Relaxed structures: In0.4375Ga0.5625As/Al0.6875Ga0.3125As0.9375P0.0625 on GaAs(001)

Each layer is strained to the substrate's lattice, and an alloy is one quasirandom cell.

A superlattice of the two layers (Al18As46Ga20In10P2), relaxed in r2SCAN:
96
Lattice="7.9917 0 0 0 7.9917 0 0 0 35.0089" pbc="T T T"
Ga 4.027 4.01 0.756
In 7.956 4.009 0.773
Ga 4.013 7.977 0.813
In 7.97 7.977 0.802
As 2.102 4.077 2.232
As 5.882 3.991 2.334
As 2.086 7.911 2.294
As 5.901 0.006 2.372
In 2.041 2.022 3.805
Ga 5.933 2.015 3.783
Ga 2.05 5.971 3.752
Ga 5.944 5.978 3.76
As 0 5.913 5.112
As 7.874 2.092 5.241
As 3.999 5.99 5.245
As 4.102 1.994 5.374
Ga 4.022 4.031 6.714
Ga 7.943 4.044 6.695
Ga 4.036 7.949 6.72
In 7.955 7.958 6.724
As 1.996 4.002 8.061
As 2.11 0.003 8.167
As 5.971 4.101 8.184
As 5.883 7.892 8.289
In 2.079 2.033 9.762
In 5.933 2.029 9.771
In 2.063 5.967 9.76
Ga 5.93 5.968 9.76
As 7.888 5.984 11.164
As 0.013 2.006 11.29
As 4.103 5.967 11.398
As 4.004 2.019 11.528
In 7.953 7.948 12.838
Ga 4.035 4.034 12.914
In 7.959 4.039 12.862
Ga 4.04 7.951 12.866
As 2.087 7.872 14.312
As 2.082 4.112 14.357
As 5.909 7.989 14.441
As 5.915 3.999 14.465
In 2.021 1.978 15.826
Ga 5.951 1.992 15.868
Ga 2.038 6.012 15.869
Ga 5.965 6 15.868
As 7.896 1.983 17.336
As 4.006 6.002 17.334
As 7.991 6.008 17.263
As 4.074 1.991 17.404
Al 7.974 4.011 18.697
Al 7.933 7.975 18.743
Al 4.013 4.011 18.757
Ga 4.053 7.976 18.787
As 1.983 3.997 20.125
As 1.985 7.99 20.127
As 6.01 4.014 20.16
P 6.007 7.974 20.161
Al 1.994 1.995 21.545
Al 6 1.954 21.516
Al 1.994 5.996 21.548
Al 5.999 6.038 21.545
As 4.004 1.992 22.948
As 7.986 1.994 22.955
As 3.997 5.998 22.959
As 7.991 5.997 22.965
Ga 0.003 0 24.384
Al 3.992 0 24.377
Al 3.999 3.994 24.375
Al 7.99 3.994 24.378
As 1.998 0.005 25.799
As 5.994 0 25.793
As 1.997 3.991 25.799
As 5.997 3.995 25.792
Al 1.987 1.991 27.223
Ga 6.002 1.997 27.213
Ga 1.991 6.002 27.221
Ga 6.003 5.994 27.212
As 3.998 1.991 28.616
As 4.003 5.996 28.622
As 7.988 1.99 28.655
As 7.986 5.999 28.659
Ga 4.039 0.001 30.043
Al 3.999 3.99 30.021
Al 7.951 0.002 30.093
Al 7.991 3.991 30.067
P 5.969 0.006 31.441
As 2.025 0.001 31.454
As 2.027 3.993 31.464
As 5.968 3.989 31.456
Al 5.952 1.948 32.837
Al 5.956 6.043 32.806
Al 2.042 1.99 32.883
Al 2.044 5.999 32.876
As 7.97 6.007 34.146
As 7.981 1.983 34.175
As 4.03 6.013 34.333
As 4.01 1.979 34.364
